Relaxed structures: amorphous Pb50Bi5Te45 oxide

A learned potential made each cell by melting and quenching, and DFT then relaxed it at 0 K.

A cell of the glass, with its volume free (Bi2O59Pb20Te18), relaxed in r2SCAN+rVV10:
99
Lattice="12.3155 0 0 0 12.3155 0 0 0 12.3155" pbc="T T T"
O 3.241 1.08 0.014
O 10.656 0.065 0.244
Pb 4.675 8.037 0.469
O 6.47 6.889 0.917
O 10.595 9.247 1.134
Pb 12.245 7.616 1.214
Te 8.663 9.083 1.27
O 6.251 9.606 1.255
O 1.386 11.851 1.594
Te 3.186 5.309 1.707
O 4.186 11.322 1.698
Te 9.951 4.58 1.762
Te 6.091 11.43 1.856
O 8.089 4.677 2.038
O 10.363 6.337 2.128
Bi 3.128 0.914 2.159
Te 6.63 2.685 2.342
O 3.807 6.982 2.327
O 8.181 1.602 2.392
O 4.467 4.134 2.427
O 8.557 10.653 2.5
Te 0.003 10.981 2.56
O 5.392 1.24 2.685
O 0.819 9.317 2.713
O 8.342 8.28 3.145
Pb 6.777 6.568 3.177
O 10.275 3.901 3.528
O 6.082 10.848 3.656
Pb 9.801 1.236 3.936
Pb 3.806 9.679 3.919
O 2.497 5.148 3.974
O 6.624 3.222 4.13
O 3.344 11.96 4.149
O 0.41 11.617 4.313
O 0.201 6.314 4.407
Te 11.147 7.778 4.429
Te 8.156 10.088 4.371
O 10.087 9.832 4.68
Pb 4.229 3.759 4.846
O 2.339 2.095 4.928
Pb 0.164 3.875 4.918
O 5.509 8.252 4.877
O 8.447 11.935 4.907
Te 2.116 6.528 5.257
Pb 8.955 4.614 5.439
Te 2.593 0.393 5.688
O 8.829 2.188 5.74
O 10.066 6.91 5.654
O 12.257 8.665 5.728
Bi 6.874 1.335 5.772
O 4.076 6.038 5.933
Pb 11.585 10.77 6.054
O 6.795 6.185 6.294
O 3.312 10.094 6.25
O 1.45 5.265 6.467
Te 5.395 7.339 6.505
O 4.21 0.785 6.559
O 10.95 4.271 6.58
O 6.105 2.879 7.189
Pb 11.617 6.134 7.571
Te 2.122 9.505 7.587
O 2.543 7.703 7.657
O 7.282 0.356 7.8
Pb 3.673 2.816 8.103
Te 8.801 11.637 8.15
Te 6.943 4.129 8.436
Pb 4.973 11.604 8.491
O 7.99 10.117 8.833
Pb 10.302 3.045 8.91
O 9.66 5.412 8.963
O 3 10.151 9.115
O 5.275 4.131 9.348
O 12.251 4.528 9.266
O 4.04 1.114 9.412
O 7.894 2.982 9.566
O 9.433 0.053 9.758
O 2.684 4.238 9.904
Pb 3.914 6.101 9.983
O 7.15 6.102 10.048
Te 8.992 6.568 10.292
Te 0.567 8.028 10.317
O 0.885 2.333 10.523
Te 1.009 4.221 10.737
O 1.751 6.67 10.804
Pb 6.801 9.807 10.814
O 5.74 11.692 10.808
O 0.379 12.153 10.964
O 11.377 7.232 11.078
Pb 5.137 1.541 11.245
O 10.619 2.285 11.213
Pb 10.749 10.552 11.225
Pb 2.508 11.31 11.513
Pb 8.695 0.977 11.79
O 9.098 5.493 11.813
O 0.867 9.18 11.772
Te 12.116 1.337 11.967
Pb 6.732 4.96 12.135
O 8.517 10.576 12.119
O 4.072 5.538 12.311

A cell of the glass, with its volume free (Bi2O59Pb20Te18), relaxed in r2SCAN+rVV10:
99
Lattice="12.2522 0 0 0 12.2522 0 0 0 12.2522" pbc="T T T"
Te 3.524 9.304 0.032
O 1.082 3.322 0.097
O 8.391 8.846 0.069
O 4.994 10.509 0.153
Te 3.019 3.205 0.27
O 3.176 5.066 0.36
Te 6.617 2.052 0.476
Pb 11.632 1.941 0.645
O 10.626 3.955 0.588
O 5.239 3.31 0.736
Pb 5.357 5.765 0.659
Pb 8.812 5.068 1.045
O 4.285 7.762 0.967
Pb 0.149 5.287 1.102
O 10.276 7.028 1.24
O 11.821 10.788 1.3
Pb 3.628 12.113 1.544
O 5.979 0.694 1.581
O 2.842 9.776 1.734
O 7.738 2.907 1.763
O 2.931 2.884 2.135
O 7.608 10.744 2.174
Pb 8.145 8.47 2.682
Pb 2.832 7.551 2.779
O 0.101 3.141 2.943
O 4.855 5.933 3.033
O 1.467 0.612 3.071
O 4.885 10.935 3.175
Pb 9.304 2.207 3.261
Pb 11.916 11.219 3.405
O 9.363 4.559 3.543
Te 1.616 2.371 3.695
O 10.077 9.134 3.696
Te 6.643 11.444 3.66
O 0.537 9.113 4.17
Te 4.469 4.69 4.375
Te 11.347 7.935 4.448
O 4.145 8.583 4.37
O 7.201 9.856 4.566
O 7.557 2.457 4.734
Te 7.859 5.011 4.677
O 2.743 5.394 4.752
O 8.043 6.91 4.753
Te 3.415 10.275 4.777
O 0.452 2.157 5.445
Pb 11.227 4.095 5.715
O 9.971 1.97 5.764
O 5.323 5.469 5.848
O 4.735 11.191 5.783
Pb 6.255 8.019 5.874
Pb 9.387 10.65 6.048
O 7.828 0.103 6.181
O 0.605 6.251 6.176
O 10.917 8.325 6.229
O 0.706 11.762 6.173
O 8.732 4.655 6.287
Te 8.21 1.9 6.448
O 2.888 9.564 6.524
Pb 3.656 1.928 6.751
Te 2.371 5.988 6.792
Te 0.059 1.047 6.987
O 7.962 9.26 7.091
O 2.434 4.139 7.166
Pb 0.817 9.897 7.624
O 1.678 1.542 7.872
Pb 11.358 6.658 8.044
Bi 4.39 10.415 7.97
O 11.504 3.953 8.076
O 4.323 0.422 8.411
O 4.989 2.873 8.36
Pb 6.463 4.712 8.482
O 9.546 10.776 8.504
O 9.493 1.314 8.577
O 1.404 6.066 8.638
O 7.006 7.492 8.769
O 4.263 8.101 8.775
Te 8.402 9.154 8.913
O 2.505 10.72 8.944
O 11.987 11.959 9.032
Pb 1.2 3.766 9.188
Te 6 1.48 9.28
O 0.22 8.23 9.591
Pb 9.831 3.45 9.666
O 6.978 10.066 9.702
Te 10.284 0.079 9.762
O 7.081 3.011 9.919
Pb 2.518 0.414 10.003
Te 5.573 7.664 10.008
O 5.256 5.808 10.147
Te 1.444 7.15 10.537
O 11.043 1.764 10.626
O 5.098 1.225 10.906
O 9.11 6.367 11.047
O 0.199 5.843 11.054
Bi 0.28 10.25 11.717
Te 9.923 7.839 11.818
O 2.241 11.094 11.828
Pb 7.186 10.933 12.097
O 1.072 8.276 12.177

A cell of the glass, with its volume free (Bi2O59Pb20Te18), relaxed in r2SCAN+rVV10:
99
Lattice="12.2 0 0 0 12.2 0 0 0 12.2" pbc="T T T"
O 5.187 7.581 0.063
Te 7.538 2.478 0.194
Te 0.898 6.741 0.186
O 0.379 11.459 0.191
O 0.568 4.147 0.264
O 5.631 2.526 0.484
O 0.467 8.553 0.499
O 9.259 7.348 0.755
O 2.895 2.831 0.944
Pb 10.65 4.691 1.171
O 4.682 9.928 1.519
Te 11.379 12.136 1.469
Pb 4.388 0.972 1.639
Pb 1.997 9.859 1.616
O 0.06 6.228 1.832
O 2.832 7.588 1.82
O 4.693 5.5 1.895
Te 4.709 7.406 1.88
O 0.246 1.451 1.974
O 9.415 9.773 2.015
Te 8.347 8.27 2.178
O 6.688 0.677 2.444
Pb 1.889 4.688 2.861
O 11.63 3.82 3.045
O 11.848 11.12 2.951
O 9.401 0.747 3.399
O 9.247 7.297 3.523
Te 7.696 1.407 3.833
Te 5.073 3.829 3.822
Pb 11.767 7.819 3.826
Te 11.996 2.211 3.942
O 7.505 9.363 4.193
O 1.519 2.759 4.341
Pb 9.764 10.756 4.309
Pb 5.347 10.893 4.4
O 6.494 4.799 4.536
Pb 9.191 5.034 4.454
O 1.328 6.362 4.54
O 3.675 4.708 4.69
O 2.391 9.468 4.762
O 7.249 0.044 5.08
O 5.27 2.377 5.058
Pb 3.437 7.149 5.238
O 10.866 6.316 5.42
O 11.12 3.351 5.505
O 11.862 9.747 5.536
Te 1.257 10.735 5.529
Te 7.035 8.113 5.552
Bi 0.403 5.384 6.176
O 5.709 9.329 6.155
O 4.214 11.814 6.15
O 8.32 5.671 6.353
Pb 3.643 1.71 6.536
O 8.728 2.425 6.539
O 9.938 11.838 6.67
Pb 6.613 4.384 6.928
O 5.351 6.439 6.863
O 8.281 8.592 6.916
Te 10.508 2.386 7.131
O 2.664 6.642 7.311
Pb 7.521 0.512 7.395
O 1.612 10.475 7.365
O 0.041 7.144 7.512
Pb 9.733 6.654 7.749
Pb 3.989 10.458 7.86
Te 10.497 10.549 7.901
O 5.418 1.764 8.026
O 10.653 4.094 7.988
Te 4.657 6.652 8.6
Te 1.363 7.8 8.685
Pb 2.031 4.256 8.782
O 3.287 0.286 9.024
O 4.267 4.874 9.031
Pb 7.287 9.12 9.039
O 8.908 10.761 8.975
O 11.417 11.721 9.044
O 9.665 2.013 9.203
O 6.49 6.538 9.232
O 5.829 11.567 9.303
Te 4.92 0.959 9.721
O 1.531 6.279 9.803
O 12.185 8.791 9.753
O 0.056 2.937 9.999
O 8.84 7.847 10.146
Pb 1.202 10.991 10.11
Te 10.467 3.472 10.187
O 2.647 3.256 10.65
Pb 9.61 0.211 10.766
O 7.485 1.068 11.174
O 7.511 3.917 11.211
Pb 7.354 6.364 11.34
Bi 10.493 8.521 11.425
O 11.404 6.543 11.478
O 2.973 9.643 11.553
O 10.185 2.402 11.78
Te 1.405 2.556 11.917
Pb 4.416 4.337 11.912
Te 4.766 10.096 11.851
O 4.426 11.991 11.885

A cell of the glass, with its volume free (Bi2O59Pb20Te18), relaxed in r2SCAN+rVV10:
99
Lattice="12.3641 0 0 0 12.3641 0 0 0 12.3641" pbc="T T T"
O 11.281 9.424 0.086
O 2.331 6.839 0.196
O 9.24 11.121 0.408
Te 3.364 0.271 0.598
O 8.23 3.836 0.573
Pb 7.491 12.265 0.914
O 1.417 9.215 1.089
Te 0.116 10.545 1.134
O 4.704 7.788 1.333
O 0.513 3.444 1.473
O 9.23 6.214 1.726
Pb 9.452 9.203 1.659
Pb 10.539 2.442 1.758
O 2.805 4.915 2.113
O 3.551 1.392 2.167
Te 7.56 5.895 2.509
Pb 2.497 7.303 2.462
O 8.645 1.167 2.625
O 0.328 5.92 2.698
O 11.51 9.907 2.661
Pb 6.255 9.454 2.804
O 1.462 11.549 2.826
Te 1.286 4.316 3.02
O 11.525 0.82 3.074
O 4.829 11.529 3.129
O 8.292 10.833 3.27
Te 5.159 0.983 3.362
O 7.396 7.499 3.451
Te 0.94 0.779 3.686
O 10.808 3.774 3.658
O 8.219 4.981 4.008
Pb 10.815 6.325 3.983
Te 8.724 0.057 4.167
O 6.932 0.405 4.714
Pb 0.156 9.983 4.707
O 2.291 5.57 4.764
O 4.163 1.164 4.925
O 5.444 9.241 4.897
Pb 3.612 10.495 5.094
O 0.267 7.565 5.198
O 0.604 0.037 5.371
Pb 7.175 3.556 5.35
Te 10.992 3.236 5.495
Pb 5.227 6.945 5.532
O 10.384 10.184 5.498
O 9.206 2.795 5.918
O 11.209 5.027 5.964
O 3.021 7.946 6.029
Te 1.629 6.662 6.114
Bi 6.781 10.013 6.824
O 4.816 11.217 6.831
Bi 5.362 0.938 6.949
O 7.285 5.057 6.979
Pb 8.76 6.965 7.091
O 6.631 7.892 7.078
Pb 1.453 2.01 7.188
O 9.089 12.066 7.175
Te 10.294 10.656 7.316
O 4.611 5.562 7.469
O 3.519 1.528 7.719
O 9.041 9.355 7.819
O 11.278 2.958 8.017
O 5.882 3.124 8.416
Pb 9.298 1.782 8.542
O 1.424 4.129 8.468
Te 6.053 4.982 8.54
O 6.406 10.155 8.999
Te 12.034 4.389 9.097
O 5.69 0.55 9.187
O 1.279 0.94 9.21
Pb 3.014 6.304 9.196
Pb 2.042 10.588 9.244
O 8.695 6.746 9.344
O 10.85 0.393 9.53
Pb 4.072 2.251 9.818
O 4.424 4.786 10.122
O 8.68 3.697 10.248
Te 5.832 11.383 10.313
Te 7.456 7.722 10.4
O 1.667 8.56 10.391
O 3.976 10.974 10.4
O 0.884 5.899 10.54
Te 0.006 0.744 10.59
O 12.161 3.319 10.65
Pb 9.976 10.359 10.84
O 0.513 11.265 10.767
O 4.577 7.418 10.932
Te 7.464 2.965 11.455
O 8.813 8.41 11.498
O 8.269 1.29 11.625
O 7.218 6.238 11.602
Te 0.801 7.472 11.65
Pb 9.499 5.546 11.804
Pb 1.744 3.786 12.004
O 5.921 9.603 11.98
O 4.897 0.89 12.107
O 2.079 1.352 12.158
Pb 4.949 5.559 12.232
Te 4.222 8.828 12.156

A cell of the glass, with its volume free (Bi2O59Pb20Te18), relaxed in r2SCAN+rVV10:
99
Lattice="12.2286 0 0 0 12.2286 0 0 0 12.2286" pbc="T T T"
O 1.39 3.212 0.147
O 7.906 4.818 0.202
O 8.993 2.178 0.369
Te 7.369 3.049 0.437
Te 11.736 3.062 0.449
O 7.426 10.166 0.46
Te 8.956 9.469 1.406
O 8.164 7.788 1.574
O 11.809 1.684 1.745
O 11.635 4.471 1.671
O 4.676 8.532 1.739
O 4.417 11.337 1.662
Pb 4.357 1.376 1.813
Te 5.338 6.793 1.795
O 6.647 0.669 1.885
Pb 9.521 5.754 1.908
Te 0.314 11.789 1.875
O 3.818 5.722 1.953
O 10.9 8.039 2.181
O 0.818 9.878 2.165
Pb 9.145 1.118 2.694
O 1.412 7.356 2.744
Pb 1.744 5.149 2.815
O 1.779 0.156 2.874
Te 6.346 11.323 2.905
O 8.407 3.443 3.012
O 11.22 11.655 3.208
Te 0.053 8.453 3.369
O 5.853 6.795 3.616
Pb 3.28 10.494 3.731
O 7.853 11.76 4.009
O 5.071 12.056 4.116
O 8.855 6.244 4.221
Pb 7.544 8.389 4.427
Te 7.298 4.008 4.464
O 6.283 2.463 4.616
O 11.705 6.584 4.567
Pb 2.063 1.823 4.834
O 2.517 5.011 5.101
O 9.577 1.205 5.316
O 4.926 9.36 5.317
O 12.139 1.538 5.463
Pb 4.422 6.825 5.491
Pb 11.267 11.723 5.488
Te 10.516 2.822 5.592
Te 10.136 6.437 5.602
O 2.272 11.88 5.699
O 8.6 3.671 5.839
O 9.734 8.266 5.767
Pb 6.919 0.637 5.953
O 6.573 7.59 6.32
O 5.719 4.981 6.62
O 7.267 10.269 6.586
Te 1.651 5.011 6.783
O 1.854 2.948 6.9
Te 5.5 9.734 7.065
O 1.96 7.102 7.225
O 4.867 11.533 7.153
O 10.614 2.868 7.455
Te 4.802 3.573 7.466
Pb 0.189 8.444 7.455
O 2.802 9.734 7.539
Te 2.596 11.606 7.555
Te 7.39 6.367 7.677
Pb 9.114 9.801 7.746
O 6.584 2.601 7.774
O 3.259 5.009 7.8
O 0.648 11.444 7.846
O 11.473 6.442 8.199
O 8.488 7.781 8.447
Bi 0.478 2.094 8.468
O 5.923 6.84 8.769
Bi 8.279 2.86 9.015
Pb 2.938 7.956 9.072
O 8.186 0.524 9.228
O 0.569 4.098 9.198
O 4.843 3.813 9.334
O 7.781 5.066 9.323
O 0.881 8.726 9.598
Pb 5.102 1.219 9.821
Te 11.226 5.499 9.783
O 8.066 10.066 9.821
O 2.378 2.058 9.868
Pb 12.226 10.987 9.973
Pb 5.933 5.385 10.542
O 2.192 11.505 10.485
O 0.093 1.075 10.648
Pb 2.364 4.4 10.607
O 10.416 7.04 10.733
O 6.899 2.717 10.809
Pb 8.289 7.87 10.798
Te 8.118 11.687 10.807
O 0.495 5.954 10.886
O 6.267 11.87 11.034
Te 1.979 0.952 11.417
O 3.976 1.285 11.784
Pb 12.172 8.051 11.787
O 9.901 9.295 12.027
Pb 4.982 10.092 12.159
